Relaxed structures from a DFT study of 2,2,6,6-tetramethyl-3,5-heptanedione (enol) adsorbed on dried amorphous SiO2, with strained, exposed Si and 1.4 free OH per nm²

They can include metastable forms and reference structures, such as a clean host or a free molecule. Learned potentials proposed many of the starting structures, and made any amorphous part.

A slab (C11H36O118Si58), relaxed in r2SCAN+rVV10 with the first 68 atoms held:
223
Lattice="16.9037 0 0 -0.0083 17.1644 0 0 0 34" pbc="T T F"
H 10.616 1.342 5
H 2.16 9.924 5
H 2.668 0.668 5.221
H 15.612 7.37 5.189
H 7.798 8.538 5.236
H 11.116 9.251 5.221
H 7.156 15.953 5.189
H 16.245 17.12 5.236
O 8.445 7.943 5.618
O 16.893 16.526 5.618
O 2.127 1.013 5.933
O 10.575 9.595 5.933
O 16.772 5.327 6.092
O 8.316 13.909 6.092
H 2.018 3.974 6.212
H 10.465 12.556 6.212
Si 10.798 1.415 6.449
Si 15.903 6.655 6.436
Si 2.342 9.997 6.449
Si 7.447 15.237 6.436
O 12.301 2.023 6.744
Si 9.534 8.569 6.654
O 3.845 10.605 6.744
Si 1.078 17.151 6.654
H 5.013 0.811 6.884
H 13.46 9.393 6.884
Si 1.007 4.649 7.027
Si 9.455 13.231 7.027
O 9.667 2.399 7.086
O 14.518 6.223 7.147
O 2.218 8.501 7.092
O 1.211 10.981 7.086
O 6.062 14.805 7.147
O 10.665 17.083 7.092
O 10.306 7.273 7.21
O 1.85 15.855 7.21
O 16.693 7.598 7.481
O 8.237 16.18 7.481
O 14.925 2.126 7.704
O 6.469 10.708 7.704
O 0.374 0.865 7.784
O 1.732 5.891 7.81
O 8.822 9.447 7.784
O 10.179 14.474 7.81
O 10.386 4.781 7.875
O 1.93 13.363 7.875
Si 13.327 1.973 8
O 0.263 3.551 7.951
Si 1.32 7.47 7.968
Si 4.871 10.555 8
O 8.71 12.133 7.951
Si 9.767 16.052 7.968
Si 16.445 2.143 8.301
Si 9.608 3.451 8.312
Si 10.825 6.255 8.346
Si 7.989 10.725 8.301
Si 1.152 12.034 8.312
Si 2.369 14.837 8.346
O 13.062 0.506 8.647
O 4.606 9.089 8.647
O 8.096 3.811 8.835
O 16.543 12.393 8.835
O 12.956 3.131 9.101
O 4.5 11.713 9.101
O 10.351 2.717 9.562
O 1.894 11.3 9.562
O 10.039 6.651 9.685
O 1.583 15.233 9.685
Si 5.156 0.885 8.357
Si 13.601 9.477 8.354
O 6.353 1.938 8.527
O 14.795 10.533 8.527
Si 13.981 6.538 8.634
Si 5.524 15.112 8.633
O 12.409 6.191 8.651
O 3.952 14.771 8.651
O 14.128 8.091 9.004
O 5.673 16.664 9.009
O 3.825 1.307 9.207
O 12.268 9.896 9.199
Si 7.027 2.901 9.607
O 14.956 5.737 9.645
O 1.292 7.816 9.55
Si 15.469 11.49 9.612
O 6.497 14.289 9.624
O 9.742 16.392 9.553
O 16.553 1.887 9.87
O 8.086 10.472 9.87
Si 13.183 0.195 10.275
O 5.83 3.766 10.28
Si 4.728 8.774 10.273
O 14.275 12.35 10.295
O 0.291 4.327 10.543
O 8.735 12.899 10.563
O 7.952 2.083 10.671
Si 13.24 3.121 10.682
O 6.173 8.202 10.715
O 16.398 10.662 10.667
Si 4.782 11.702 10.684
O 14.626 16.803 10.717
Si 3.332 1.353 10.764
Si 15.67 4.841 10.759
O 3.566 7.773 10.782
Si 11.782 9.934 10.759
Si 7.214 13.428 10.764
O 12.018 16.354 10.782
O 2.085 2.382 10.873
Si 0.522 2.744 10.92
O 14.811 3.462 10.874
O 10.53 10.956 10.868
Si 8.968 11.314 10.928
O 6.35 12.049 10.915
Si 9.546 2.311 10.957
Si 1.968 7.992 11.008
Si 1.085 10.898 10.957
Si 10.419 16.567 11.013
O 12.951 1.588 11.085
O 4.505 10.166 11.084
Si 10.081 7.342 11.159
O 11.301 8.438 11.206
Si 1.627 15.926 11.161
O 2.843 17.028 11.229
O 10.144 0.925 11.522
O 8.702 8.136 11.49
O 1.686 9.512 11.528
O 0.255 16.73 11.492
O 12.555 4.241 11.645
O 4.081 12.813 11.641
O 4.547 1.977 11.681
O 13.002 10.546 11.676
Si 5.238 3.467 11.766
Si 13.685 12.043 11.785
O 9.721 3.515 12.013
Si 7.161 8.057 12.003
O 1.256 12.1 12.015
Si 15.617 16.64 12.001
O 1.405 6.975 12.136
O 9.864 15.554 12.145
O 15.636 5.537 12.19
O 7.174 14.181 12.163
O 16.759 2.424 12.337
O 10.27 6.158 12.257
O 8.305 10.955 12.334
O 1.815 14.74 12.255
O 4.139 4.51 12.351
O 12.579 13.06 12.392
O 15.427 15.128 12.543
O 6.967 6.55 12.567
O 6.566 3.746 12.689
O 15.021 12.326 12.697
Si 9.965 4.754 13.023
Si 1.504 13.34 13.027
O 15.264 0.648 13.13
O 6.783 9.227 13.127
Si 15.365 2.304 13.217
Si 6.897 10.89 13.202
O 13.738 2.741 13.323
Si 12.896 4.18 13.278
O 5.262 11.315 13.34
Si 4.43 12.762 13.275
Si 6.951 5.165 13.42
Si 15.397 13.755 13.42
H 9.919 9.261 13.557
Si 15.622 5.079 13.75
Si 7.155 13.704 13.719
Si 1.387 6.702 13.755
Si 9.846 15.281 13.768
O 11.364 4.39 13.868
Si 4.069 4.92 13.948
O 8.541 4.945 13.87
O 2.9 12.966 13.869
O 0.086 13.539 13.873
O 5.49 13.838 13.947
O 13.959 5.237 13.982
H 11.406 8.383 13.959
Si 12.519 13.484 13.993
O 2.794 5.926 14.101
H 11.36 10.142 14.089
O 11.246 14.504 14.118
O 15.877 3.528 14.235
C 10.777 9.233 14.232
O 7.413 12.15 14.161
O 0.024 5.919 14.28
H 1.942 8.791 14.332
O 8.455 14.533 14.271
O 5.603 5.404 14.367
O 14.06 14.013 14.358
H 10.56 0.1 14.519
O 1.33 8.094 14.577
O 9.8 16.674 14.591
O 3.811 3.623 14.886
H 2.906 3.322 14.989
O 12.3 12.223 14.955
H 8.717 7.681 15.177
H 11.413 11.949 15.279
H 10.271 6.93 15.54
C 10.32 9.073 15.687
C 9.593 7.736 15.829
O 9.947 11.427 15.944
H 4.952 11.621 15.929
C 9.454 10.27 16.062
H 12.202 8.256 16.356
H 12.11 10.017 16.501
H 8.826 12.294 16.543
C 11.547 9.091 16.614
C 8.138 10.103 16.577
H 7.715 9.119 16.658
H 5.422 9.269 16.73
H 9.275 7.546 16.856
C 5.098 12.004 16.941
H 5.468 13.027 16.877
O 7.928 12.396 17.011
C 7.429 11.185 17.064
H 4.13 12.012 17.444
H 11.252 8.983 17.66
C 5.526 9.675 17.739
C 6.07 11.102 17.718
H 4.538 9.675 18.2
H 6.164 9.005 18.318
C 6.213 11.626 19.157
H 6.573 12.655 19.163
H 6.911 11.011 19.73
H 5.241 11.592 19.652

A slab (C11H36O118Si58), relaxed in r2SCAN+rVV10 with the first 68 atoms held:
223
Lattice="16.9037 0 0 -0.0083 17.1644 0 0 0 34" pbc="T T F"
H 10.616 1.342 5
H 2.16 9.924 5
H 2.668 0.668 5.221
H 15.612 7.37 5.189
H 7.798 8.538 5.236
H 11.116 9.251 5.221
H 7.156 15.953 5.189
H 16.245 17.12 5.236
O 8.445 7.943 5.618
O 16.893 16.526 5.618
O 2.127 1.013 5.933
O 10.575 9.595 5.933
O 16.772 5.327 6.092
O 8.316 13.909 6.092
H 2.018 3.974 6.212
H 10.465 12.556 6.212
Si 10.798 1.415 6.449
Si 15.903 6.655 6.436
Si 2.342 9.997 6.449
Si 7.447 15.237 6.436
O 12.301 2.023 6.744
Si 9.534 8.569 6.654
O 3.845 10.605 6.744
Si 1.078 17.151 6.654
H 5.013 0.811 6.884
H 13.46 9.393 6.884
Si 1.007 4.649 7.027
Si 9.455 13.231 7.027
O 9.667 2.399 7.086
O 14.518 6.223 7.147
O 2.218 8.501 7.092
O 1.211 10.981 7.086
O 6.062 14.805 7.147
O 10.665 17.083 7.092
O 10.306 7.273 7.21
O 1.85 15.855 7.21
O 16.693 7.598 7.481
O 8.237 16.18 7.481
O 14.925 2.126 7.704
O 6.469 10.708 7.704
O 0.374 0.865 7.784
O 1.732 5.891 7.81
O 8.822 9.447 7.784
O 10.179 14.474 7.81
O 10.386 4.781 7.875
O 1.93 13.363 7.875
Si 13.327 1.973 8
O 0.263 3.551 7.951
Si 1.32 7.47 7.968
Si 4.871 10.555 8
O 8.71 12.133 7.951
Si 9.767 16.052 7.968
Si 16.445 2.143 8.301
Si 9.608 3.451 8.312
Si 10.825 6.255 8.346
Si 7.989 10.725 8.301
Si 1.152 12.034 8.312
Si 2.369 14.837 8.346
O 13.062 0.506 8.647
O 4.606 9.089 8.647
O 8.096 3.811 8.835
O 16.543 12.393 8.835
O 12.956 3.131 9.101
O 4.5 11.713 9.101
O 10.351 2.717 9.562
O 1.894 11.3 9.562
O 10.039 6.651 9.685
O 1.583 15.233 9.685
Si 5.153 0.881 8.359
Si 13.566 9.486 8.367
O 6.344 1.942 8.534
O 14.765 10.54 8.543
Si 13.98 6.543 8.634
Si 5.532 15.11 8.63
O 12.41 6.183 8.65
O 3.955 14.769 8.66
O 14.103 8.098 9.005
O 5.673 16.662 9.013
O 3.815 1.293 9.204
O 12.233 9.9 9.227
O 1.295 7.824 9.549
O 9.75 16.413 9.543
Si 7.033 2.896 9.613
O 14.97 5.759 9.648
Si 15.469 11.491 9.615
O 6.565 14.288 9.559
O 16.552 1.883 9.87
O 8.032 10.479 9.886
Si 4.767 8.715 10.237
Si 13.207 0.195 10.272
O 5.846 3.748 10.314
O 14.286 12.364 10.3
O 0.302 4.324 10.541
O 6.184 7.998 10.502
O 7.964 2.07 10.666
Si 13.253 3.123 10.679
O 16.402 10.659 10.665
Si 4.831 11.659 10.681
O 8.732 12.852 10.715
O 14.643 16.792 10.724
Si 3.325 1.33 10.762
Si 15.682 4.851 10.755
O 3.572 7.769 10.784
Si 11.735 9.93 10.792
Si 7.231 13.471 10.761
O 12.037 16.357 10.77
O 2.082 2.365 10.877
Si 0.522 2.74 10.918
O 14.819 3.476 10.858
O 6.35 12.128 10.926
Si 9.553 2.318 10.955
Si 1.98 7.995 11.002
Si 1.09 10.898 10.957
O 10.437 10.88 10.959
Si 8.865 11.241 11.047
Si 10.443 16.599 10.988
O 12.986 1.587 11.085
O 4.654 10.107 11.075
Si 10.087 7.325 11.164
O 11.306 8.419 11.247
Si 1.632 15.902 11.171
O 2.843 17.007 11.235
O 8.688 8.091 11.448
O 10.183 0.948 11.515
O 1.704 9.516 11.531
O 0.262 16.703 11.517
O 12.564 4.234 11.649
O 4.543 1.935 11.683
O 12.955 10.586 11.683
O 4.06 12.675 11.685
Si 5.243 3.416 11.788
Si 7.119 7.896 11.832
Si 13.667 12.066 11.776
O 9.72 3.519 12.011
O 1.25 12.083 12.034
Si 15.621 16.628 12.017
O 1.407 6.98 12.129
O 7.158 14.39 12.067
O 9.874 15.599 12.116
O 15.655 5.534 12.193
O 16.754 2.419 12.332
O 10.282 6.148 12.267
O 12.582 13.13 12.348
O 1.833 14.711 12.26
O 4.144 4.467 12.362
O 6.988 6.365 12.366
O 8.212 10.848 12.466
O 15.411 15.122 12.572
O 6.554 3.64 12.746
O 14.995 12.318 12.712
O 6.583 9.021 12.87
Si 9.975 4.747 13.03
Si 1.523 13.316 13.045
O 15.273 0.638 13.146
Si 15.373 2.295 13.226
O 13.75 2.733 13.327
Si 12.907 4.174 13.28
Si 4.466 12.709 13.295
Si 6.966 5.1 13.378
Si 6.89 10.575 13.431
Si 15.39 13.74 13.434
O 5.369 11.317 13.481
Si 7.136 13.966 13.623
Si 1.402 6.702 13.745
Si 9.868 15.43 13.74
Si 15.64 5.071 13.751
O 11.375 4.372 13.871
Si 4.093 4.929 13.943
O 8.547 4.927 13.873
O 2.923 12.935 13.891
O 0.086 13.524 13.878
Si 12.486 13.535 13.946
O 5.478 13.901 13.853
O 13.976 5.227 13.982
O 2.809 5.926 14.089
O 7.526 12.464 14.119
O 11.233 14.584 14.097
O 15.892 3.519 14.242
H 1.784 8.862 14.155
O 8.397 14.836 14.224
O 5.633 5.431 14.321
O 0.048 5.907 14.281
O 14.036 13.989 14.373
H 10.761 0.176 14.487
O 9.935 16.841 14.53
O 1.365 8.1 14.561
H 8.392 12.277 14.628
O 3.854 3.664 14.933
H 4.956 9.109 14.857
O 7.403 10.124 14.944
O 12.143 12.256 14.865
H 2.952 3.361 15.045
H 11.203 12.123 15.095
H 6.908 7.673 15.489
O 9.473 11.971 15.613
C 4.783 9.351 15.904
H 4.34 10.348 15.968
C 7.123 10.232 16.226
H 4.061 8.633 16.296
C 6.68 7.85 16.539
C 6.073 9.254 16.733
H 10.963 13.711 16.703
C 9.054 11.752 16.776
H 5.958 7.097 16.861
H 7.593 7.731 17.126
C 7.854 11.028 17.07
H 11.721 11.312 17.101
H 9.548 14.354 17.543
C 10.396 13.669 17.629
C 9.924 12.242 17.939
C 11.134 11.293 18.018
H 7.569 10.988 18.105
C 5.732 9.459 18.208
H 10.815 10.267 18.213
H 5.346 10.463 18.399
H 11.036 14.021 18.439
H 4.958 8.745 18.493
H 11.779 11.609 18.841
H 6.592 9.285 18.857
C 9.205 12.242 19.289
H 8.289 12.836 19.264
H 8.961 11.234 19.63
H 9.865 12.684 20.037
